Relaxed crystal structures

LiScCo4 (F-43m), relaxed in r2SCAN:
{"group": "F-43m", "cell": {"a": 6.786}, "sites": [["Sc", "4a", 0, 0, 0], ["Li", "4c", 0.25, 0.25, 0.25], ["Co", "16e", 0.625, 0.625, 0.625]]}

ScMgCo4 (F-43m), relaxed in r2SCAN:
{"group": "F-43m", "cell": {"a": 6.86}, "sites": [["Sc", "4a", 0, 0, 0], ["Mg", "4c", 0.25, 0.25, 0.25], ["Co", "16e", 0.6252, 0.6252, 0.6252]]}

ScCo4Zn (F-43m), relaxed in r2SCAN:
{"group": "F-43m", "cell": {"a": 6.761}, "sites": [["Sc", "4a", 0, 0, 0], ["Zn", "4c", 0.25, 0.25, 0.25], ["Co", "16e", 0.625, 0.625, 0.625]]}

MgCo4Zn (F-43m), relaxed in r2SCAN:
{"group": "F-43m", "cell": {"a": 6.727}, "sites": [["Mg", "4a", 0, 0, 0], ["Zn", "4c", 0.25, 0.25, 0.25], ["Co", "16e", 0.625, 0.625, 0.625]]}

MgMnCo4 (F-43m), relaxed in PBE:
{"group": "F-43m", "cell": {"a": 6.731}, "sites": [["Mg", "4a", 0, 0, 0], ["Mn", "4c", 0.25, 0.25, 0.25], ["Co", "16e", 0.6247, 0.6247, 0.6247]]}

ScMnCo4 (F-43m), relaxed in PBE:
{"group": "F-43m", "cell": {"a": 6.784}, "sites": [["Sc", "4a", 0, 0, 0], ["Mn", "4c", 0.25, 0.25, 0.25], ["Co", "16e", 0.6245, 0.6245, 0.6245]]}
